Relaxed structures from a DFT study of interstitial Cu at the antiphase boundary on (110) in SiC (F-43m)

They can include metastable forms and reference structures, such as a clean host or a free molecule. Learned potentials proposed many of the starting structures, and made any amorphous part.

A guest at one site (C176CuSi176, charge +1), relaxed in r2SCAN:
353
Lattice="6.1609 -8.7129 0 6.1609 8.7129 0 0 0 34.0665" pbc="T T T"
Si 4.621 -6.33 0.689
Si 7.702 -6.327 0.698
C 6.163 -5.242 0.694
Si 1.538 -1.974 0.699
Si 4.624 -1.974 0.699
Si 7.702 -1.971 0.689
Si 10.781 -1.971 0.689
C 3.081 -0.887 0.714
C 6.161 -0.882 0.691
C 9.242 -0.881 0.687
Si 4.621 2.386 0.698
Si 7.701 2.383 0.689
C 3.081 3.475 0.692
C 6.16 3.471 0.694
C 9.242 3.471 0.692
C 6.161 7.831 0.691
Si 6.161 -8.504 2.241
Si 3.081 -4.149 2.241
Si 6.162 -4.148 2.242
Si 9.242 -4.146 2.24
C 4.622 -3.063 2.221
C 7.701 -3.06 2.216
Si 6.161 0.209 2.241
Si 9.242 0.209 2.238
C 1.541 1.295 2.222
C 4.62 1.295 2.222
C 7.701 1.295 2.216
C 10.782 1.295 2.216
Si 6.16 4.565 2.242
C 4.621 5.653 2.216
C 7.701 5.65 2.221
Si 3.081 0.208 2.255
Si 4.621 -6.328 3.753
Si 7.702 -6.327 3.757
C 6.161 -5.241 3.786
Si 1.54 -1.972 3.758
Si 4.621 -1.972 3.758
Si 7.702 -1.971 3.753
Si 10.782 -1.971 3.753
C 3.081 -0.886 3.794
C 6.161 -0.885 3.785
C 9.242 -0.884 3.783
Si 4.621 2.386 3.757
Si 7.701 2.385 3.753
C 3.081 3.472 3.785
C 6.161 3.471 3.786
C 9.242 3.471 3.785
C 6.161 7.828 3.785
Si 6.161 -8.501 5.34
Si 3.081 -4.145 5.34
Si 6.161 -4.144 5.341
Si 9.242 -4.144 5.34
C 4.621 -3.065 5.263
C 7.701 -3.063 5.261
Si 3.081 0.212 5.345
Si 6.161 0.212 5.34
Si 9.242 0.212 5.339
C 1.541 1.293 5.263
C 4.621 1.293 5.263
C 7.701 1.293 5.26
C 10.782 1.293 5.26
Si 6.161 4.568 5.341
C 4.621 5.649 5.261
C 7.701 5.648 5.263
Si 4.621 -6.338 6.787
Si 7.702 -6.338 6.788
Si 1.54 -1.982 6.788
Si 4.621 -1.982 6.788
Si 7.701 -1.981 6.787
Si 10.782 -1.981 6.787
Si 4.621 2.375 6.788
Si 7.701 2.375 6.787
C 6.161 -5.245 6.915
C 3.081 -0.888 6.917
C 6.161 -0.888 6.914
C 9.242 -0.888 6.913
C 3.081 3.469 6.914
C 6.161 3.468 6.915
C 9.242 3.468 6.914
C 6.161 7.825 6.914
C 6.161 -4.557 8.399
C 3.081 -0.201 8.4
C 6.161 -0.201 8.398
C 9.241 -0.201 8.398
C 3.081 4.156 8.399
C 6.161 4.156 8.399
C 9.241 4.156 8.398
C 6.161 8.512 8.398
Si 4.621 -3.465 8.531
Si 7.701 -3.464 8.53
Si 1.541 0.892 8.531
Si 4.621 0.892 8.531
Si 7.701 0.892 8.53
Si 10.782 0.892 8.53
Si 4.621 5.249 8.53
Si 7.701 5.248 8.531
Si 6.161 -5.658 9.978
Si 3.081 -1.301 9.978
Si 6.161 -1.301 9.978
Si 9.241 -1.301 9.977
Si 3.081 3.055 9.978
Si 6.161 3.055 9.978
Si 9.241 3.055 9.977
Si 6.161 7.412 9.978
C 4.621 -2.382 10.051
C 7.701 -2.382 10.051
C 1.54 1.975 10.051
C 4.621 1.975 10.051
C 7.701 1.974 10.051
C 10.782 1.974 10.051
C 4.621 6.331 10.051
C 7.701 6.331 10.051
C 6.161 -4.561 11.527
C 3.081 -0.204 11.526
C 6.161 -0.204 11.527
C 9.241 -0.204 11.527
C 3.081 4.153 11.527
C 6.161 4.152 11.527
C 9.241 4.152 11.527
C 6.161 8.509 11.527
Si 4.621 -3.475 11.562
Si 7.701 -3.474 11.563
Si 1.54 0.882 11.562
Si 4.621 0.882 11.562
Si 7.701 0.882 11.563
Si 10.782 0.882 11.563
Si 4.621 5.238 11.563
Si 7.701 5.238 11.562
Si 6.161 -5.655 13.076
C 4.621 -2.385 13.093
C 7.701 -2.385 13.094
Si 3.081 -1.298 13.075
Si 6.161 -1.298 13.076
Si 9.241 -1.298 13.076
C 1.54 1.972 13.093
C 4.621 1.972 13.093
C 7.701 1.971 13.094
C 10.782 1.971 13.094
Si 3.081 3.059 13.076
Si 6.161 3.058 13.076
Si 9.241 3.058 13.076
C 4.621 6.328 13.094
C 7.701 6.328 13.093
Si 6.161 7.415 13.076
C 6.161 -4.563 14.619
Si 4.621 -3.474 14.623
Si 7.701 -3.474 14.624
C 3.081 -0.206 14.617
C 6.161 -0.206 14.619
C 9.241 -0.206 14.62
Si 1.54 0.882 14.623
Si 4.621 0.882 14.623
Si 7.701 0.882 14.624
Si 10.782 0.882 14.624
C 9.241 4.15 14.619
C 3.081 4.151 14.619
C 6.161 4.15 14.619
Si 4.621 5.239 14.624
Si 7.701 5.239 14.623
C 6.161 8.507 14.619
Si 6.161 -5.654 16.158
C 4.621 -2.385 16.16
C 7.701 -2.385 16.162
Si 3.081 -1.298 16.155
Si 6.161 -1.297 16.158
Si 9.241 -1.297 16.159
C 1.54 1.972 16.16
C 4.621 1.972 16.16
C 7.701 1.971 16.162
C 10.782 1.971 16.162
Si 3.081 3.06 16.158
Si 6.161 3.059 16.158
Si 9.241 3.059 16.158
C 4.621 6.328 16.162
C 7.701 6.328 16.16
Si 6.161 7.416 16.158
C 6.161 -4.563 17.703
Si 4.621 -3.475 17.691
Si 7.701 -3.474 17.693
C 3.081 -0.206 17.698
C 6.161 -0.206 17.704
C 9.242 -0.206 17.705
Si 1.541 0.882 17.69
Si 4.621 0.882 17.69
Si 7.701 0.882 17.694
Si 10.782 0.882 17.694
C 9.242 4.15 17.704
C 3.081 4.151 17.704
C 6.161 4.15 17.703
Si 4.621 5.239 17.693
Si 7.701 5.238 17.691
C 6.161 8.507 17.704
Si 6.161 -5.655 19.24
C 4.621 -2.386 19.227
C 7.701 -2.385 19.23
Si 3.081 -1.3 19.232
Si 6.161 -1.299 19.24
Si 9.242 -1.298 19.242
C 1.541 1.972 19.226
C 4.621 1.972 19.226
C 7.701 1.971 19.231
C 10.782 1.971 19.231
Si 3.081 3.059 19.24
Si 6.161 3.058 19.24
Si 9.242 3.057 19.241
C 4.621 6.328 19.23
C 7.701 6.327 19.227
Si 6.161 7.414 19.24
Si 1.541 0.881 20.749
Si 4.621 0.881 20.749
C 6.162 -4.561 20.796
Si 4.622 -3.477 20.752
Si 7.702 -3.474 20.757
C 3.081 -0.205 20.781
C 6.161 -0.204 20.797
C 9.242 -0.204 20.8
Si 7.702 0.882 20.757
Si 10.782 0.882 20.757
C 3.081 4.153 20.797
C 6.16 4.151 20.796
C 9.242 4.151 20.798
Si 4.621 5.239 20.757
Si 7.7 5.236 20.752
C 6.161 8.509 20.797
Si 6.163 -5.66 22.338
C 4.622 -2.385 22.269
C 7.702 -2.381 22.275
Si 3.081 -1.307 22.312
Si 6.162 -1.301 22.341
Si 9.242 -1.299 22.345
C 1.542 1.974 22.266
C 4.62 1.974 22.266
C 7.701 1.973 22.276
C 10.782 1.973 22.276
Si 3.081 3.057 22.34
Si 6.16 3.053 22.338
Si 9.242 3.054 22.343
C 4.621 6.332 22.275
C 7.701 6.328 22.269
Si 6.161 7.412 22.341
Si 4.628 -3.477 23.778
Si 7.702 -3.463 23.792
Si 1.539 0.893 23.778
Si 4.622 0.893 23.778
Si 7.702 0.894 23.796
Si 10.781 0.894 23.796
Si 4.62 5.25 23.792
Si 7.695 5.236 23.778
C 6.166 -4.562 23.921
C 3.081 -0.206 23.878
C 6.161 -0.199 23.929
C 9.242 -0.199 23.933
C 3.081 4.158 23.927
C 6.157 4.151 23.921
C 9.242 4.156 23.932
C 6.161 8.514 23.929
C 3.081 -0.952 25.303
C 6.159 -5.239 25.413
C 6.164 -0.886 25.415
C 9.242 -0.884 25.421
C 3.081 3.477 25.419
C 6.164 3.474 25.413
C 9.242 3.471 25.419
C 6.159 7.827 25.415
Si 4.619 -6.338 25.545
Si 7.7 -6.328 25.525
Si 1.513 -2.008 25.519
Si 4.649 -2.008 25.519
Si 7.705 -1.981 25.542
Si 10.779 -1.981 25.542
Si 4.623 2.385 25.525
Si 7.703 2.375 25.545
Si 3.081 0.1 26.799
Si 6.147 -8.505 26.999
Si 3.081 -4.141 26.996
Si 6.15 -4.121 26.979
Si 9.242 -4.128 26.991
Si 6.176 0.208 26.999
Si 9.242 0.212 27.003
C 1.517 1.299 27.047
C 4.645 1.299 27.047
Si 6.173 4.592 26.979
C 4.615 -3.05 27.068
C 7.697 -3.055 27.077
C 7.706 1.3 27.081
C 10.778 1.3 27.081
C 4.626 5.658 27.077
C 7.708 5.663 27.068
Cu 3.081 1.21 28.546
Si 4.594 -6.328 28.597
Si 7.569 -6.219 28.602
C 6.091 -5.183 28.56
Si 1.532 -1.975 28.596
Si 4.63 -1.975 28.596
Si 7.702 -1.968 28.597
Si 10.782 -1.968 28.597
C 3.081 -0.921 28.554
C 6.161 -0.879 28.561
C 9.242 -0.882 28.561
Si 7.729 2.385 28.597
Si 4.754 2.494 28.602
C 3.081 3.511 28.561
C 6.232 3.53 28.56
C 9.242 3.487 28.562
C 6.161 7.834 28.561
Si 6.148 -8.509 30.125
Si 3.081 -4.143 30.127
Si 6.149 -4.122 30.142
Si 9.242 -4.133 30.132
C 7.698 -3.052 30.136
C 4.615 -3.046 30.145
Si 6.175 0.204 30.125
Si 9.242 0.207 30.12
C 7.705 1.302 30.133
C 10.778 1.302 30.133
Si 6.174 4.59 30.142
C 4.625 5.661 30.136
C 7.708 5.667 30.145
C 1.518 1.303 30.165
C 4.644 1.303 30.165
Si 3.081 0.116 30.308
Si 4.619 -6.327 31.677
Si 7.698 -6.316 31.695
C 6.158 -5.232 31.668
Si 1.521 -1.993 31.703
Si 4.641 -1.993 31.703
Si 7.704 -1.97 31.681
Si 10.779 -1.97 31.681
C 6.162 -0.883 31.671
C 9.242 -0.879 31.664
Si 4.624 2.396 31.695
Si 7.703 2.386 31.677
C 3.081 3.479 31.667
C 6.165 3.481 31.668
C 9.242 3.478 31.665
C 6.161 7.83 31.671
C 3.081 -0.936 31.765
Si 6.16 -8.504 33.221
Si 3.081 -4.155 33.222
Si 6.165 -4.152 33.227
Si 9.242 -4.146 33.221
C 4.626 -3.07 33.226
C 7.702 -3.059 33.212
Si 6.163 0.209 33.221
Si 9.242 0.21 33.216
C 1.542 1.298 33.221
C 4.62 1.298 33.221
C 7.701 1.298 33.209
C 10.782 1.298 33.209
Si 6.158 4.561 33.227
C 7.697 5.643 33.226
C 4.621 5.654 33.212
Si 3.081 0.214 33.269

A guest at one site (C176CuSi176, charge +1), relaxed in r2SCAN:
353
Lattice="6.1609 -8.7129 0 6.1609 8.7129 0 0 0 34.0665" pbc="T T T"
Si 4.62 -6.33 0.688
Si 7.701 -6.331 0.688
C 6.161 -5.242 0.693
Si 1.54 -1.975 0.683
Si 4.62 -1.974 0.687
Si 7.701 -1.973 0.695
Si 10.782 -1.974 0.687
C 3.08 -0.885 0.685
C 6.161 -0.885 0.688
C 9.242 -0.885 0.688
Si 4.622 2.382 0.688
Si 7.701 2.383 0.684
C 3.08 3.471 0.693
C 6.161 3.472 0.684
C 9.242 3.472 0.684
C 6.162 7.827 0.685
Si 6.161 -8.507 2.235
Si 3.08 -4.15 2.234
Si 6.161 -4.149 2.24
Si 9.242 -4.149 2.24
C 4.621 -3.063 2.212
C 7.701 -3.063 2.217
Si 3.081 0.206 2.235
Si 6.161 0.207 2.236
Si 9.242 0.207 2.236
C 1.54 1.293 2.213
C 4.621 1.294 2.213
C 7.701 1.294 2.211
C 10.782 1.294 2.213
Si 6.161 4.563 2.234
C 4.621 5.65 2.212
C 7.701 5.65 2.21
Si 4.621 -6.329 3.75
Si 1.54 -1.973 3.748
Si 4.621 -1.973 3.749
Si 10.782 -1.973 3.749
Si 4.621 2.383 3.75
Si 7.701 2.384 3.748
Si 7.701 -6.33 3.75
C 6.161 -5.244 3.782
Si 7.701 -1.972 3.752
C 3.081 -0.887 3.779
C 6.161 -0.886 3.781
C 9.242 -0.886 3.781
C 3.081 3.469 3.782
C 6.161 3.47 3.779
C 9.242 3.47 3.779
C 6.161 7.826 3.779
Si 6.161 -8.503 5.335
Si 3.081 -4.146 5.334
Si 6.161 -4.146 5.336
Si 9.242 -4.146 5.336
C 4.621 -3.066 5.256
C 7.701 -3.066 5.258
Si 3.081 0.21 5.335
Si 6.161 0.211 5.335
Si 9.242 0.211 5.335
C 1.54 1.29 5.256
C 4.621 1.291 5.256
C 7.701 1.291 5.256
C 10.782 1.291 5.256
Si 6.161 4.567 5.334
C 4.621 5.647 5.256
C 7.701 5.647 5.255
Si 4.621 -6.34 6.782
Si 7.701 -6.34 6.782
Si 1.54 -1.984 6.781
Si 4.621 -1.983 6.782
Si 7.701 -1.983 6.783
Si 10.782 -1.983 6.782
Si 4.621 2.373 6.782
Si 7.701 2.373 6.782
C 6.161 -5.247 6.91
C 3.081 -0.89 6.909
C 6.161 -0.89 6.909
C 9.242 -0.89 6.909
C 3.081 3.466 6.91
C 6.161 3.467 6.909
C 9.242 3.467 6.909
C 6.161 7.823 6.909
C 6.161 -4.559 8.394
C 3.081 -0.203 8.393
C 6.161 -0.202 8.394
C 9.242 -0.202 8.394
C 3.081 4.154 8.394
C 6.161 4.154 8.393
C 9.242 4.154 8.393
C 6.161 8.51 8.393
Si 4.621 -3.466 8.526
Si 7.701 -3.467 8.526
Si 1.54 0.89 8.526
Si 4.621 0.89 8.526
Si 7.701 0.89 8.526
Si 10.782 0.89 8.526
Si 4.621 5.246 8.526
Si 7.701 5.246 8.525
Si 6.161 -5.66 9.973
C 4.621 -2.384 10.047
C 7.701 -2.384 10.047
Si 3.081 -1.303 9.973
Si 6.161 -1.303 9.973
Si 9.241 -1.303 9.973
C 1.54 1.972 10.047
C 4.621 1.972 10.047
C 7.701 1.973 10.047
C 10.782 1.972 10.047
Si 3.081 3.053 9.973
Si 6.161 3.053 9.973
Si 9.242 3.053 9.973
C 4.621 6.329 10.047
C 7.701 6.329 10.046
Si 6.161 7.41 9.973
C 6.161 -4.563 11.522
C 3.081 -0.206 11.522
C 6.161 -0.206 11.522
C 9.242 -0.206 11.522
C 3.081 4.15 11.522
C 6.161 4.15 11.522
C 9.242 4.15 11.522
C 6.161 8.507 11.522
Si 4.621 -3.477 11.558
Si 7.701 -3.477 11.558
Si 1.54 0.88 11.558
Si 4.621 0.88 11.558
Si 7.701 0.88 11.558
Si 10.782 0.88 11.558
Si 4.621 5.236 11.558
Si 7.701 5.236 11.558
Si 6.161 -5.657 13.072
C 4.621 -2.387 13.09
C 7.701 -2.387 13.089
Si 3.081 -1.3 13.072
Si 6.161 -1.3 13.072
Si 9.241 -1.3 13.072
C 1.54 1.969 13.09
C 4.621 1.969 13.09
C 7.701 1.969 13.09
C 10.782 1.969 13.09
Si 3.081 3.056 13.072
Si 6.161 3.056 13.072
Si 9.242 3.056 13.072
C 4.621 6.326 13.09
C 7.701 6.326 13.09
Si 6.161 7.413 13.072
C 6.161 -4.565 14.615
Si 4.621 -3.476 14.62
Si 7.701 -3.476 14.62
C 3.081 -0.208 14.616
C 6.161 -0.208 14.615
C 9.242 -0.208 14.615
Si 1.54 0.88 14.62
Si 4.621 0.88 14.62
Si 7.701 0.881 14.62
Si 10.782 0.88 14.62
C 3.081 4.148 14.615
C 6.161 4.148 14.616
C 9.242 4.148 14.616
Si 4.621 5.237 14.62
Si 7.701 5.237 14.621
C 6.161 8.504 14.616
Si 6.161 -5.656 16.154
C 4.621 -2.387 16.158
C 7.701 -2.387 16.157
Si 3.081 -1.299 16.155
Si 6.161 -1.299 16.154
Si 9.241 -1.299 16.154
C 1.54 1.969 16.158
C 4.621 1.969 16.158
C 7.701 1.969 16.158
C 10.782 1.969 16.158
Si 3.081 3.057 16.154
Si 6.161 3.057 16.155
Si 9.242 3.057 16.155
C 4.621 6.326 16.158
C 7.701 6.326 16.159
Si 6.161 7.413 16.155
C 6.161 -4.565 17.699
Si 4.621 -3.476 17.689
Si 7.701 -3.476 17.687
C 3.081 -0.209 17.701
C 6.161 -0.208 17.7
C 9.241 -0.208 17.7
Si 1.54 0.88 17.689
Si 4.621 0.88 17.689
Si 7.701 0.881 17.69
Si 10.782 0.88 17.689
C 3.081 4.148 17.699
C 6.161 4.148 17.701
C 9.242 4.148 17.701
Si 4.621 5.237 17.689
Si 7.701 5.237 17.691
C 6.161 8.504 17.701
Si 6.161 -5.657 19.235
C 4.621 -2.387 19.226
C 7.701 -2.387 19.223
Si 3.081 -1.301 19.238
Si 6.161 -1.3 19.236
Si 9.241 -1.3 19.236
C 1.54 1.968 19.225
C 4.621 1.969 19.226
C 7.701 1.969 19.227
C 10.782 1.969 19.226
Si 3.081 3.056 19.235
Si 6.161 3.056 19.239
Si 9.242 3.056 19.239
C 4.621 6.325 19.226
C 7.701 6.325 19.228
Si 6.161 7.412 19.238
Si 7.701 -3.477 20.746
C 6.161 -4.563 20.79
Si 4.621 -3.477 20.752
C 3.081 -0.207 20.794
C 6.161 -0.206 20.793
C 9.241 -0.206 20.793
Si 1.54 0.878 20.751
Si 4.621 0.879 20.751
Si 7.701 0.88 20.753
Si 10.782 0.879 20.751
C 3.081 4.15 20.79
C 6.161 4.15 20.796
C 9.242 4.15 20.796
Si 4.621 5.236 20.752
Si 7.701 5.236 20.755
C 6.161 8.505 20.794
Si 6.161 -5.662 22.33
C 4.621 -2.385 22.271
C 7.701 -2.385 22.261
Si 3.08 -1.304 22.339
Si 6.161 -1.304 22.335
Si 9.241 -1.304 22.335
C 1.54 1.97 22.268
C 4.621 1.972 22.269
C 7.701 1.973 22.271
C 10.782 1.972 22.269
Si 3.08 3.05 22.33
Si 6.161 3.053 22.34
Si 9.242 3.053 22.34
C 4.621 6.328 22.271
C 7.701 6.327 22.274
Si 6.162 7.409 22.339
Si 4.621 -3.469 23.785
Si 7.701 -3.468 23.774
Si 1.54 0.888 23.785
Si 4.622 0.887 23.784
Si 7.701 0.893 23.787
Si 10.781 0.887 23.784
Si 4.621 5.243 23.785
Si 7.701 5.244 23.792
C 6.161 -4.563 23.911
C 3.08 -0.202 23.925
C 6.161 -0.201 23.919
C 9.241 -0.201 23.919
C 3.08 4.15 23.911
C 6.161 4.152 23.929
C 9.242 4.152 23.929
C 6.161 8.51 23.925
C 6.154 -5.26 25.384
C 3.081 -0.895 25.407
C 6.158 -0.884 25.407
C 9.244 -0.884 25.407
C 3.087 3.453 25.384
C 6.162 3.466 25.417
C 9.24 3.466 25.417
C 6.161 7.818 25.407
Si 4.609 -6.354 25.534
Si 7.701 -6.348 25.532
Si 1.54 -1.99 25.539
Si 4.618 -1.981 25.529
Si 7.701 -1.963 25.498
Si 10.785 -1.981 25.529
Si 4.633 2.359 25.534
Si 7.701 2.369 25.541
Si 6.083 -4.148 26.907
Si 9.319 -4.148 26.907
Si 6.151 -8.521 26.987
Si 3.067 -4.153 26.998
C 7.701 -3.017 27.005
Si 3.091 0.192 26.987
Si 6.159 0.214 26.984
Si 9.243 0.214 26.984
C 1.54 1.261 27.047
Si 6.174 4.56 26.998
C 4.599 -3.053 27.069
C 4.623 1.286 27.068
C 7.701 1.29 27.073
C 10.78 1.286 27.068
C 7.701 5.65 27.076
C 4.643 5.66 27.069
C 6.099 -5.297 28.545
C 3.142 3.416 28.545
Si 7.701 -6.46 28.589
Si 4.59 -6.355 28.592
Cu 7.701 -4.167 28.593
Si 1.54 -1.977 28.592
Si 4.616 -1.973 28.592
Si 10.787 -1.973 28.592
Si 7.701 -1.858 28.59
C 3.081 -0.887 28.557
C 6.143 -0.865 28.556
C 9.26 -0.865 28.556
Si 4.652 2.357 28.592
Si 7.701 2.376 28.592
C 6.168 3.467 28.557
C 9.235 3.467 28.557
C 6.161 7.826 28.557
Si 6.151 -8.522 30.123
Si 3.066 -4.156 30.116
C 4.595 -3.048 30.137
Si 3.09 0.191 30.123
Si 6.159 0.21 30.13
Si 9.243 0.21 30.13
C 1.54 1.268 30.149
C 4.623 1.29 30.136
C 7.701 1.292 30.132
C 10.78 1.29 30.136
Si 6.176 4.557 30.116
C 4.647 5.665 30.137
C 7.701 5.652 30.129
Si 6.077 -4.149 30.206
Si 9.326 -4.149 30.206
C 7.701 -3.011 30.191
Si 4.611 -6.342 31.681
Si 7.701 -6.338 31.679
C 6.155 -5.254 31.688
Si 1.54 -1.978 31.674
Si 4.615 -1.966 31.686
Si 7.701 -1.953 31.708
Si 10.787 -1.966 31.686
C 3.079 -0.886 31.667
C 6.158 -0.88 31.67
C 9.245 -0.88 31.67
Si 4.631 2.371 31.681
Si 7.701 2.379 31.674
C 3.086 3.458 31.688
C 6.162 3.47 31.66
C 9.241 3.47 31.66
C 6.163 7.827 31.667
Si 6.162 -8.508 33.216
Si 3.08 -4.153 33.213
Si 6.161 -4.149 33.233
Si 9.242 -4.149 33.233
C 4.621 -3.064 33.209
C 7.701 -3.062 33.219
Si 3.08 0.205 33.216
Si 6.161 0.208 33.221
Si 9.242 0.208 33.221
C 1.54 1.295 33.209
C 4.621 1.292 33.212
C 7.701 1.295 33.208
C 10.781 1.292 33.212
Si 6.162 4.56 33.213
C 4.621 5.649 33.209
C 7.701 5.649 33.205
